Relaxed point defects in TiSi8N12 (Pm)

Each is one defect in a periodic cell, named by the atoms that it adds and removes. Nearby atoms may have rearranged, and its site needn't be the most stable one. Unless it was free, the lattice is the bulk crystal's, which may come from another functional.

One interstitial Ti atom (N96Si64Ti9, charge +3, atomic moments summing to 0.9 μB), loosely relaxed in r2SCAN:
169
Lattice="-3.771 -5.8624 6.6595 -3.771 5.8624 6.6595 -19.2955 0 -6.7611" pbc="T T T"
Si -18.934 0.004 -4.309
Si -15.373 -1.47 -2.705
Si -15.374 1.467 -2.704
N -19.104 0.01 -2.582
N -19.013 -2.924 -2.535
N -19.015 2.943 -2.537
N -21.805 -1.49 -2.206
N -11.333 0.001 -2.186
N -8.582 0 -2.231
N -21.806 1.493 -2.205
N -16.132 -0.002 -2.057
N -13.817 -1.45 -1.905
N -13.818 1.447 -1.904
Ti -20.838 0.002 -1.776
Ti -20.736 -2.933 -1.722
Ti -20.736 2.936 -1.723
Si -5.368 0 -1.589
Si -12.901 -0.002 -1.537
Ti -17.67 -2.92 -1.176
Si -9.927 0.001 -1.151
Ti -17.674 2.916 -1.178
Ti -18.055 -0.003 -1.048
N -9.943 -1.462 -0.209
N -9.942 1.463 -0.209
N -17.552 -4.382 -0.053
N -17.553 4.377 -0.054
N -17.244 -1.401 -0.022
Ti -15.531 -0.001 -0.012
N -17.248 1.395 -0.023
N -20.061 0 0.1
N -5.18 0 0.138
N -20.18 -2.922 0.167
N -12.792 -2.939 0.226
N -12.891 -0.002 0.22
N -20.179 2.923 0.167
N -12.792 2.935 0.226
Si -20.302 -4.398 1.11
Si -20.286 -1.468 1.108
Si -5.149 -1.466 1.075
Si -20.286 1.469 1.108
Si -5.149 1.466 1.075
Si -20.302 4.4 1.11
Si -12.716 -1.488 1.18
Si -12.716 1.484 1.18
Si -2.138 -1.471 1.421
Si -2.138 1.474 1.421
Si -9.744 -1.465 1.525
Si -9.744 1.465 1.525
Si -17.358 -4.417 1.653
Si -17.342 -1.514 1.71
Si -17.343 1.51 1.709
Si -17.358 4.413 1.652
N -21.858 -4.394 1.901
N -21.842 -1.45 1.883
N -1.277 0.002 1.864
N -21.841 1.456 1.884
N -21.858 4.4 1.903
N -8.926 -2.928 1.968
N -16.439 -0.002 2.046
N -8.927 0 1.965
N -8.926 2.928 1.968
N -6.527 -1.464 2.144
N -3.735 -1.468 2.1
N -6.527 1.465 2.144
N -3.736 1.469 2.1
N -14.134 -4.397 2.222
N -11.349 -4.395 2.206
N -16.542 -2.966 2.161
N -18.955 -1.461 2.234
N -14.18 -1.457 2.16
N -11.354 -1.459 2.204
N -18.955 1.458 2.233
N -14.18 1.454 2.16
N -11.354 1.456 2.204
N -16.542 2.962 2.159
N -14.134 4.395 2.222
N -11.349 4.392 2.206
N -18.984 -4.429 2.255
N -18.983 4.427 2.254
Si -22.681 -2.922 2.388
Si -22.689 0.003 2.388
Si -22.68 2.93 2.389
Si -7.327 -2.93 2.66
Si -7.328 0.001 2.66
Si -7.327 2.932 2.66
Si -14.916 -2.956 2.774
Si -14.917 2.953 2.774
Si -14.851 -0.001 2.859
Si -4.071 -1.472 3.79
Si -4.072 1.474 3.79
Si -11.547 -4.396 3.93
Si -11.548 -1.466 3.935
Si -11.548 1.465 3.935
Si -11.547 4.395 3.93
Si -19.117 -1.454 3.965
Si -19.116 1.451 3.964
N -22.828 0.008 4.108
N -4.842 -2.935 4.304
N -4.838 0.001 4.306
N -4.843 2.938 4.304
N -19.888 -2.921 4.416
N -12.37 -2.928 4.417
N -7.562 -2.926 4.379
N -19.9 -0.002 4.416
N -12.386 0 4.403
N -7.561 0.002 4.38
N -19.886 2.918 4.416
N -12.37 2.928 4.417
N -7.562 2.93 4.379
N -15.121 -2.931 4.483
N -25.547 -1.474 4.47
N -15.117 0 4.523
N -25.547 1.477 4.47
N -15.121 2.932 4.483
N -9.973 -4.394 4.633
N -9.979 -1.462 4.637
N -9.979 1.463 4.637
N -9.973 4.395 4.633
N -17.529 -1.46 4.664
N -17.528 1.457 4.664
Ti -24.529 0.001 4.947
Si -9.142 -2.93 5.074
Si -9.14 0.001 5.077
Si -9.142 2.931 5.074
Si -16.712 -2.923 5.16
Si -16.719 -0.002 5.18
Si -16.712 2.92 5.16
Si -6.18 -2.929 5.409
Si -6.179 0.002 5.412
Si -6.18 2.933 5.409
Si -13.715 -2.931 5.512
Ti -21.496 -0.002 5.474
Si -13.701 0.001 5.539
Si -13.716 2.932 5.512
N -6.101 -4.392 6.358
N -6.1 -1.464 6.36
N -6.1 1.469 6.36
N -6.101 4.397 6.358
N -13.69 -1.469 6.457
N -13.69 1.47 6.457
N -8.949 -2.929 6.8
N -23.996 0.001 6.826
N -8.944 0 6.803
N -8.948 2.929 6.8
N -16.568 -0.002 6.895
Si -8.912 -1.466 7.744
Si -8.912 1.466 7.744
Si -16.502 -1.463 7.846
Si -16.502 1.46 7.846
Si -5.9 -1.462 8.085
Si -5.899 1.466 8.085
Si -13.517 -1.467 8.193
Si -13.517 1.467 8.193
N -5.026 -2.927 8.539
N -5.025 0.002 8.524
N -5.025 2.931 8.54
N -12.697 0 8.629
N -10.297 -1.466 8.803
N -7.497 -1.465 8.769
N -20.3 -0.002 8.783
N -10.297 1.467 8.803
N -7.496 1.466 8.769
Si -11.096 0.001 9.319
Si -18.675 -0.001 9.412
Si -7.813 -1.464 10.467
Si -7.813 1.467 10.467
N -11.327 0.002 11.039
N -8.596 0.002 10.975
Si -9.944 0.002 12.069

One interstitial Ti atom (N96Si64Ti9, charge +1, atomic moments summing to 2.5 μB), loosely relaxed in r2SCAN:
169
Lattice="-3.771 -5.8624 6.6595 -3.771 5.8624 6.6595 -19.2955 0 -6.7611" pbc="T T T"
Si -18.943 0.03 -4.331
Si -11.15 -0.013 -3.89
Si -15.378 -1.463 -2.712
N -19.222 0.084 -2.651
Si -15.39 1.439 -2.718
N -19.012 -2.879 -2.545
N -19.034 2.973 -2.544
N -21.808 -1.5 -2.211
N -11.344 -0.008 -2.165
N -8.58 -0.005 -2.202
N -21.814 1.513 -2.204
N -16.154 -0.012 -2.142
N -13.796 -1.473 -1.935
N -13.826 1.434 -1.891
Ti -20.701 -2.914 -1.718
Ti -20.851 0.005 -1.741
Ti -20.725 2.94 -1.718
Si -5.36 0 -1.599
Si -12.929 -0.023 -1.521
Ti -17.648 -2.875 -1.155
Ti -17.654 2.86 -1.184
Ti -18.099 -0.083 -1.118
Si -9.946 -0.006 -1.14
N -9.942 -1.468 -0.197
N -9.941 1.454 -0.193
N -17.528 4.36 -0.062
N -17.523 -4.39 -0.048
N -17.095 -1.418 -0.002
Ti -15.608 0.11 -0.044
N -17.276 1.405 -0.002
N -20.12 0.015 0.134
N -5.175 0 0.126
N -20.177 -2.91 0.173
N -12.803 -2.946 0.248
N -12.9 -0.018 0.246
N -20.2 2.932 0.172
N -12.799 2.921 0.252
Si -20.294 -4.387 1.108
Si -20.273 -1.451 1.113
Si -5.137 -1.465 1.067
Si -20.285 1.477 1.116
Si -5.138 1.466 1.067
Si -20.3 4.41 1.11
Si -12.751 -1.497 1.209
Si -12.741 1.467 1.204
Si -2.124 -1.462 1.395
Si -2.126 1.484 1.395
Si -9.758 -1.47 1.534
Si -9.756 1.458 1.537
Si -17.357 4.397 1.642
Si -17.351 -4.417 1.65
Si -17.298 -1.508 1.697
Si -17.349 1.495 1.706
N -1.269 0.011 1.777
N -21.857 -4.37 1.881
N -21.832 -1.437 1.898
N -21.844 1.477 1.897
N -21.863 4.422 1.89
N -8.933 -2.932 1.974
N -8.932 -0.006 1.974
N -8.934 2.923 1.976
N -6.531 -1.466 2.118
N -3.727 -1.462 2.083
N -16.464 0.003 2.129
N -6.532 1.464 2.118
N -3.728 1.475 2.084
N -18.973 -4.426 2.239
N -11.355 -4.401 2.222
N -16.534 -2.979 2.199
N -18.927 -1.462 2.219
N -11.359 -1.467 2.218
N -11.358 1.447 2.22
N -18.962 1.461 2.244
N -14.165 1.451 2.22
N -16.539 2.953 2.173
N -18.977 4.416 2.238
N -11.355 4.385 2.223
N -14.127 -4.411 2.262
N -14.145 -1.483 2.262
N -14.131 4.384 2.258
Si -22.672 -2.907 2.397
Si -22.676 0.02 2.4
Si -22.671 2.953 2.396
Si -7.325 -2.931 2.645
Si -7.325 -0.002 2.647
Si -7.325 2.929 2.645
Si -14.921 -2.964 2.807
Si -14.931 2.938 2.793
Si -14.882 -0.015 2.865
Si -4.047 -1.468 3.781
Si -4.049 1.481 3.783
Si -11.555 -4.401 3.945
Si -19.11 -1.468 3.946
Si -11.558 -1.471 3.947
Si -11.556 1.46 3.95
Si -11.554 4.391 3.945
Si -19.122 1.451 3.967
N -22.838 0.037 4.112
N -4.846 -2.93 4.273
N -4.839 0.006 4.276
N -4.848 2.946 4.272
N -19.883 -2.931 4.382
N -7.56 -2.921 4.362
N -19.895 -0.015 4.405
N -12.37 -0.004 4.444
N -7.555 0.003 4.367
N -19.884 2.917 4.401
N -7.56 2.928 4.363
N -15.129 -2.951 4.518
N -12.361 -2.936 4.454
N -25.545 -1.464 4.458
N -15.119 -0.009 4.546
N -25.536 1.492 4.462
N -15.125 2.92 4.507
N -12.361 2.925 4.45
N -9.969 -4.396 4.628
N -9.974 -1.464 4.631
N -9.973 1.462 4.632
N -9.968 4.394 4.629
N -17.538 -1.474 4.7
N -17.54 1.446 4.699
Ti -24.524 0.01 4.948
Si -9.136 -2.93 5.064
Si -9.133 -0.001 5.067
Si -9.135 2.929 5.065
Si -16.732 -2.942 5.178
Si -16.73 -0.013 5.193
Si -16.728 2.914 5.17
Si -6.171 -2.921 5.386
Si -6.165 0.007 5.393
Si -6.171 2.936 5.387
Si -13.727 -2.939 5.531
Ti -21.479 -0.008 5.483
Si -13.728 2.925 5.525
Si -13.713 -0.006 5.55
N -6.111 -4.382 6.33
N -6.098 -1.458 6.34
N -6.097 1.474 6.341
N -6.111 4.398 6.329
N -13.692 -1.475 6.473
N -13.692 1.464 6.472
N -8.944 -2.928 6.789
N -23.996 0.01 6.822
N -8.938 0.001 6.793
N -8.942 2.929 6.79
N -16.57 -0.013 6.917
Si -8.901 -1.465 7.736
Si -8.899 1.466 7.738
Si -16.519 -1.475 7.864
Si -16.52 1.451 7.863
Si -5.883 -1.454 8.071
Si -5.881 1.475 8.071
Si -13.528 -1.472 8.203
Si -13.529 1.462 8.203
N -5.017 -2.919 8.508
N -5.012 0.01 8.503
N -5.016 2.942 8.509
N -12.704 -0.004 8.637
N -10.303 -1.467 8.778
N -7.489 -1.459 8.753
N -20.299 -0.013 8.789
N -10.302 1.465 8.778
N -7.486 1.471 8.755
Si -11.095 -0.001 9.304
Si -7.793 -1.459 10.458
Si -7.786 1.476 10.462
N -11.323 0.003 11.022
N -8.592 0.01 10.951
Si -9.933 0.008 12.049

One interstitial Si atom (N96Si65Ti8, charge +4), loosely relaxed in r2SCAN:
169
Lattice="-3.771 -5.8624 6.6595 -3.771 5.8624 6.6595 -19.2955 0 -6.7611" pbc="T T T"
Si -18.839 0.01 -4.318
Si -15.25 -1.486 -2.616
Ti -20.923 0.009 -2.596
N -18.995 0.021 -2.583
Si -15.251 1.486 -2.614
N -19.071 -2.87 -2.487
N -19.074 2.908 -2.49
N -8.542 0.003 -2.283
N -21.864 -1.496 -2.214
N -11.272 0.003 -2.23
N -21.865 1.512 -2.218
N -13.658 -1.48 -2.007
N -13.659 1.482 -2.005
N -15.911 0 -1.84
Ti -20.791 -2.897 -1.637
Si -12.836 0.001 -1.551
Si -5.364 0.004 -1.597
Ti -20.789 2.913 -1.638
Ti -17.682 -2.9 -1.189
Si -9.877 0.003 -1.193
Ti -17.688 2.893 -1.191
Ti -18.665 -0.016 -0.811
N -9.874 -1.462 -0.25
N -9.873 1.469 -0.25
Si -16.259 -0.002 -0.133
N -17.628 -4.341 -0.032
N -17.395 -1.338 -0.016
N -17.409 1.325 -0.019
N -17.629 4.336 -0.035
N -5.19 0.003 0.137
N -20.212 -2.9 0.24
N -12.734 -2.946 0.173
N -20.232 0.004 0.217
N -12.781 0 0.181
N -20.213 2.911 0.239
N -12.734 2.946 0.174
Si -12.668 -1.483 1.122
Si -5.174 -1.461 1.07
Si -12.668 1.484 1.122
Si -5.174 1.468 1.069
Si -20.271 -4.387 1.169
Si -20.353 -1.476 1.208
Si -20.353 1.487 1.205
Si -20.272 4.398 1.169
Si -2.177 -1.503 1.443
Si -2.178 1.515 1.442
Si -9.702 -1.463 1.483
Si -9.702 1.469 1.484
Si -17.341 -4.419 1.675
Si -17.341 4.416 1.672
Si -17.358 -1.545 1.761
N -16.349 0 1.839
Si -17.361 1.542 1.756
N -21.857 -4.37 1.919
N -8.89 -2.929 1.943
N -8.89 0.003 1.941
N -8.89 2.935 1.944
N -21.857 4.389 1.919
N -21.881 -1.449 1.994
N -1.307 0.007 2.046
N -21.881 1.468 1.995
N -16.49 -2.96 2.103
N -14.088 -1.48 2.146
N -3.762 -1.461 2.112
N -14.087 1.481 2.146
N -3.762 1.47 2.111
N -16.491 2.957 2.098
N -14.093 -4.4 2.162
N -11.306 -4.397 2.161
N -11.303 -1.464 2.156
N -6.508 -1.463 2.179
N -11.303 1.467 2.156
N -6.508 1.47 2.179
N -14.094 4.401 2.162
N -11.307 4.4 2.161
N -18.97 -4.434 2.327
N -18.971 -1.453 2.289
N -18.972 1.456 2.289
N -18.969 4.437 2.325
Si -22.718 -2.923 2.436
Si -22.717 2.943 2.438
Si -22.73 0.009 2.471
Si -14.838 -2.947 2.731
Si -7.319 -2.933 2.674
Si -7.324 0.004 2.677
Si -14.839 2.948 2.729
Si -7.319 2.941 2.674
Si -14.735 0.001 2.758
Si -4.149 -1.481 3.793
Si -4.15 1.493 3.792
Si -11.513 -4.395 3.882
Si -11.518 -1.465 3.878
Si -11.518 1.47 3.878
Si -11.513 4.401 3.882
Si -19.083 -1.45 4.034
Si -19.083 1.45 4.032
N -22.839 0.015 4.19
N -4.861 -2.949 4.33
N -12.351 0.003 4.34
N -4.872 0.007 4.313
N -4.861 2.962 4.33
N -15.041 -2.913 4.434
N -12.319 -2.929 4.37
N -7.558 -2.927 4.397
N -15.067 0.002 4.425
N -7.565 0.006 4.396
N -15.041 2.918 4.433
N -12.319 2.935 4.37
N -7.558 2.938 4.397
N -19.84 -2.932 4.506
N -25.55 -1.478 4.516
N -19.868 0 4.508
N -25.55 1.493 4.517
N -19.837 2.932 4.505
N -9.952 -4.392 4.619
N -17.449 -1.453 4.589
N -9.967 -1.457 4.63
N -17.449 1.454 4.588
N -9.967 1.465 4.63
N -9.953 4.399 4.619
Ti -24.552 0.007 5.015
Si -16.61 -2.916 5.113
Si -9.146 -2.924 5.074
Si -16.639 0.001 5.124
Si -9.146 0.004 5.083
Si -16.61 2.917 5.112
Si -9.146 2.931 5.074
Si -6.193 -2.929 5.434
Si -6.201 0.007 5.435
Si -6.193 2.942 5.434
Si -13.649 -2.927 5.472
Ti -21.496 -0.001 5.535
Si -13.66 0.003 5.476
Si -13.649 2.933 5.471
N -6.081 -4.402 6.393
N -13.637 -1.459 6.411
N -6.099 -1.461 6.384
N -13.637 1.466 6.411
N -6.099 1.475 6.384
N -6.08 4.416 6.393
N -8.948 -2.925 6.806
N -16.511 0 6.836
N -8.935 0.003 6.814
N -8.948 2.932 6.806
N -24.004 0.005 6.892
Si -16.455 -1.46 7.796
Si -8.913 -1.462 7.754
Si -16.455 1.461 7.796
Si -8.913 1.469 7.755
Si -13.478 -1.461 8.149
Si -5.91 -1.45 8.106
Si -13.478 1.467 8.149
Si -5.91 1.463 8.106
N -5.04 -2.922 8.559
N -12.662 0.003 8.608
N -5.039 0.007 8.569
N -5.039 2.935 8.562
N -20.259 -0.001 8.728
N -10.275 -1.461 8.831
N -7.497 -1.465 8.792
N -10.275 1.469 8.831
N -7.497 1.474 8.792
Si -11.084 0.004 9.326
Si -18.623 0 9.374
Si -7.816 -1.457 10.487
Si -7.816 1.469 10.487
N -8.582 0.006 11.008
N -11.312 0.006 11.052
Si -9.943 0.007 12.081

One interstitial Si atom (N96Si65Ti8, charge +3, atomic moments summing to 0.6 μB), loosely relaxed in r2SCAN:
169
Lattice="-3.771 -5.8624 6.6595 -3.771 5.8624 6.6595 -19.2955 0 -6.7611" pbc="T T T"
Si -18.831 0.016 -4.32
Si -15.276 -1.471 -2.717
Si -15.279 1.467 -2.714
N -18.939 0.043 -2.595
N -19.026 -2.865 -2.53
N -19.034 2.936 -2.539
Ti -20.861 0.012 -2.396
N -21.845 -1.503 -2.231
N -11.309 0.001 -2.202
N -8.563 0.002 -2.239
N -21.846 1.521 -2.239
N -16.023 -0.004 -2.07
N -13.719 -1.473 -1.984
N -13.721 1.469 -1.982
Ti -20.743 -2.91 -1.7
Ti -20.745 2.931 -1.705
Si -5.372 0.004 -1.58
Si -12.879 -0.002 -1.52
Ti -17.624 -2.883 -1.22
Si -9.915 0.002 -1.161
Ti -17.642 2.868 -1.226
Ti -18.492 -0.024 -0.846
Si -16.026 -0.002 -0.291
N -9.902 -1.462 -0.216
N -9.901 1.467 -0.215
N -17.553 -4.346 -0.088
N -17.269 1.31 -0.051
N -17.556 4.329 -0.093
N -17.243 -1.333 -0.048
N -20.164 0.005 0.102
N -20.19 -2.904 0.174
N -12.765 -2.938 0.211
N -12.766 -0.002 0.212
N -5.195 0.003 0.154
N -20.193 2.919 0.17
N -12.764 2.934 0.212
Si -20.26 -4.387 1.105
Si -20.314 -1.469 1.129
Si -5.175 -1.462 1.087
Si -20.314 1.484 1.125
Si -5.176 1.469 1.085
Si -20.261 4.402 1.104
Si -12.702 -1.475 1.165
Si -12.702 1.471 1.165
Si -9.731 -1.464 1.516
Si -2.167 -1.487 1.473
Si -9.73 1.468 1.517
Si -2.169 1.504 1.472
Si -17.313 -4.411 1.625
Si -17.313 4.401 1.619
Si -17.306 -1.504 1.73
Si -17.311 1.494 1.726
N -21.847 -4.369 1.863
N -21.859 -1.439 1.907
N -21.858 1.469 1.911
N -21.846 4.4 1.867
N -8.908 -2.927 1.975
N -8.91 0.002 1.967
N -8.908 2.932 1.975
N -16.492 -2.958 2.112
N -3.764 -1.462 2.123
N -16.448 -0.003 2.078
N -1.307 0.009 2.09
N -3.765 1.474 2.121
N -16.492 2.947 2.105
N -18.945 -4.426 2.235
N -14.102 -4.4 2.213
N -11.327 -4.397 2.197
N -18.946 -1.458 2.215
N -14.106 -1.471 2.208
N -11.327 -1.466 2.196
N -6.519 -1.462 2.188
N -18.949 1.457 2.214
N -14.105 1.467 2.208
N -11.327 1.466 2.196
N -6.52 1.47 2.187
N -18.944 4.426 2.233
N -14.103 4.395 2.213
N -11.328 4.397 2.197
Si -22.686 -2.913 2.392
Si -22.7 0.015 2.414
Si -22.683 2.945 2.397
Si -7.33 -2.931 2.688
Si -7.337 0.004 2.687
Si -7.33 2.94 2.688
Si -14.861 -2.944 2.767
Si -14.817 -0.002 2.8
Si -14.863 2.939 2.765
Si -4.133 -1.476 3.807
Si -4.136 1.492 3.804
Si -11.537 -4.395 3.918
Si -11.539 -1.464 3.919
Si -11.539 1.469 3.919
Si -11.537 4.399 3.919
Si -19.081 -1.456 3.96
Si -19.079 1.449 3.957
N -22.814 0.028 4.13
N -4.857 -2.944 4.343
N -4.865 0.008 4.331
N -4.858 2.961 4.343
N -19.855 -2.937 4.397
N -12.339 -2.929 4.418
N -7.561 -2.931 4.413
N -19.879 -0.003 4.406
N -12.35 0.002 4.408
N -7.569 0.007 4.407
N -19.847 2.93 4.394
N -12.339 2.934 4.418
N -7.561 2.944 4.413
N -15.081 -2.923 4.474
N -25.542 -1.47 4.49
N -15.085 0 4.488
N -25.541 1.491 4.493
N -15.081 2.924 4.472
N -9.964 -4.392 4.639
N -17.497 -1.462 4.644
N -9.972 -1.46 4.647
N -17.496 1.457 4.643
N -9.972 1.467 4.648
N -9.964 4.4 4.639
Ti -24.522 0.01 4.953
Si -16.663 -2.926 5.146
Si -9.151 -2.925 5.088
Si -9.153 0.004 5.095
Si -16.663 2.921 5.145
Si -9.151 2.933 5.089
Si -16.674 -0.003 5.156
Si -6.191 -2.932 5.448
Si -6.201 0.009 5.442
Si -6.191 2.948 5.448
Si -13.686 -2.928 5.506
Ti -21.463 -0.005 5.478
Si -13.683 0.002 5.518
Si -13.686 2.932 5.505
N -6.079 -4.402 6.412
N -6.107 -1.46 6.39
N -6.106 1.478 6.391
N -6.078 4.419 6.413
N -13.66 -1.464 6.451
N -13.661 1.469 6.451
N -8.956 -2.925 6.82
N -23.983 0.007 6.826
N -8.944 0.004 6.827
N -8.955 2.933 6.821
N -16.539 -0.002 6.875
Si -16.48 -1.466 7.829
Si -8.92 -1.461 7.766
Si -16.48 1.462 7.829
Si -8.92 1.469 7.767
Si -5.911 -1.45 8.112
Si -5.91 1.468 8.113
Si -13.501 -1.463 8.184
Si -13.501 1.468 8.184
N -5.037 -2.917 8.563
N -12.679 0.002 8.639
N -5.036 0.009 8.558
N -5.035 2.935 8.568
N -20.255 -0.005 8.712
N -10.287 -1.462 8.84
N -7.503 -1.462 8.797
N -10.286 1.469 8.841
N -7.502 1.475 8.798
Si -11.095 0.004 9.343
Si -18.643 -0.003 9.402
Si -7.815 -1.455 10.495
Si -7.814 1.471 10.497
N -8.587 0.008 11.016
N -11.317 0.006 11.07
Si -9.943 0.008 12.099

N in place of one Ti atom (N97Si64Ti7, charge +1), loosely relaxed in r2SCAN:
168
Lattice="-3.771 -5.8624 6.6595 -3.771 5.8624 6.6595 -19.2955 0 -6.7611" pbc="T T T"
Si -19 0 -4.266
Si -11.156 0 -3.886
Si -15.443 -1.421 -2.615
N -19.615 0.001 -2.566
Si -15.443 1.418 -2.615
N -19.088 -2.899 -2.462
N -21.612 -1.155 -2.452
N -20.973 -0.002 -2.475
N -19.089 2.9 -2.462
N -21.613 1.156 -2.447
N -16.359 -0.001 -2.178
N -11.356 0.001 -2.166
N -8.554 0 -2.202
N -13.819 -1.447 -1.931
N -13.819 1.446 -1.931
Ti -20.723 -2.781 -1.617
Si -5.321 0 -1.639
Ti -20.724 2.781 -1.616
Si -12.958 -0.001 -1.482
Si -9.953 0 -1.155
Ti -17.689 -2.93 -1.112
Ti -17.689 2.929 -1.112
Ti -18.148 0 -1.041
N -9.915 -1.464 -0.21
N -9.915 1.465 -0.21
N -17.609 -4.401 0.005
N -17.605 -1.433 -0.013
N -17.606 1.431 -0.012
N -17.609 4.399 0.005
N -5.139 -0.001 0.097
N -20.312 -2.93 0.248
N -12.776 -2.928 0.246
N -20.116 -0.001 0.212
N -20.312 2.928 0.249
N -12.776 2.926 0.246
N -12.77 -0.001 0.251
Si -5.118 -1.468 1.027
Si -5.118 1.466 1.027
Si -20.336 -4.401 1.206
Si -12.74 -1.466 1.196
Si -20.286 -1.413 1.167
Si -20.286 1.412 1.167
Si -12.74 1.464 1.196
Si -20.336 4.399 1.207
Si -2.083 -1.481 1.34
Si -2.082 1.481 1.34
Si -9.749 -1.465 1.514
Si -9.749 1.465 1.514
Si -17.389 -4.4 1.713
Si -17.362 -1.463 1.697
N -1.241 0 1.696
Si -17.362 1.462 1.698
Si -17.39 4.398 1.713
N -8.902 -2.931 1.953
N -21.848 -1.461 1.999
N -3.691 -1.459 2.04
N -8.901 0 1.953
N -21.849 1.46 1.999
N -3.69 1.456 2.04
N -8.902 2.93 1.953
N -21.88 -4.412 2.055
N -16.531 -2.934 2.118
N -6.482 -1.464 2.114
N -16.523 -0.001 2.129
N -6.482 1.463 2.115
N -16.53 2.933 2.118
N -21.881 4.412 2.054
N -14.128 -4.401 2.245
N -11.334 -4.397 2.212
N -11.333 -1.468 2.216
N -11.333 1.465 2.216
N -14.128 4.4 2.245
N -11.334 4.394 2.212
N -19.01 -4.411 2.314
N -18.969 -1.496 2.303
N -14.124 -1.469 2.253
N -18.97 1.495 2.303
N -14.124 1.468 2.253
N -19.01 4.41 2.314
Si -22.683 -2.919 2.471
Si -22.674 0 2.473
Si -22.683 2.919 2.47
Si -7.305 -2.931 2.613
Si -7.309 0 2.627
Si -7.305 2.931 2.613
Si -14.922 -2.936 2.771
Si -14.913 0 2.774
Si -14.921 2.935 2.771
Si -4.024 -1.408 3.716
Si -4.023 1.407 3.716
Si -11.536 -4.396 3.933
Si -11.537 -1.468 3.936
Si -11.538 1.467 3.936
Si -11.536 4.395 3.933
Si -19.109 -1.473 4.014
Si -19.109 1.471 4.014
N -22.854 0.001 4.188
N -7.491 -2.914 4.339
N -4.687 -2.876 4.334
N -4.819 0 4.283
N -7.492 2.916 4.339
N -4.688 2.875 4.333
N -7.526 0.001 4.353
N -19.903 -2.925 4.494
N -15.128 -2.948 4.49
N -12.331 -2.933 4.455
N -25.44 -1.565 4.465
N -19.88 -0.001 4.476
N -15.108 0.001 4.492
N -12.323 0 4.459
N -25.439 1.565 4.464
N -19.903 2.923 4.494
N -15.128 2.949 4.49
N -12.331 2.932 4.455
N -9.921 -4.393 4.601
N -9.933 -1.467 4.616
N -9.933 1.466 4.616
N -9.921 4.392 4.601
N -17.529 -1.469 4.722
N -17.529 1.467 4.722
Si -9.089 -2.927 5.034
Ti -24.523 0 5.024
Si -9.09 2.926 5.034
Si -9.113 -0.001 5.052
Si -16.729 -2.949 5.173
Si -16.701 -0.001 5.176
Si -16.73 2.947 5.173
Si -6.109 -2.905 5.369
Si -6.163 0 5.397
Si -6.109 2.906 5.368
Si -13.726 -2.934 5.503
Ti -21.459 -0.001 5.526
Si -13.714 0 5.506
Si -13.726 2.935 5.503
N -6.058 -4.38 6.284
N -6.061 -1.457 6.343
N -6.061 1.459 6.342
N -6.059 4.381 6.285
N -13.686 -1.467 6.447
N -13.686 1.468 6.447
N -8.897 -2.926 6.769
N -8.888 -0.001 6.785
N -8.898 2.923 6.769
N -24.104 -0.001 6.911
N -16.539 -0.001 6.906
Si -8.861 -1.467 7.727
Si -8.861 1.465 7.727
Si -16.513 -1.468 7.85
Si -16.513 1.465 7.85
Si -5.848 -1.462 8.076
Si -5.848 1.462 8.075
Si -13.519 -1.466 8.172
Si -13.52 1.466 8.172
N -4.994 -2.937 8.501
N -4.999 0 8.53
N -4.995 2.937 8.501
N -12.671 0 8.608
N -10.253 -1.47 8.776
N -7.452 -1.477 8.758
N -20.316 -0.001 8.802
N -10.253 1.469 8.776
N -7.452 1.474 8.758
Si -11.071 0 9.27
Si -7.689 -1.485 10.471
Si -7.689 1.484 10.471
N -11.27 0.001 10.994
N -8.481 0 10.975
Si -9.878 0 12.011
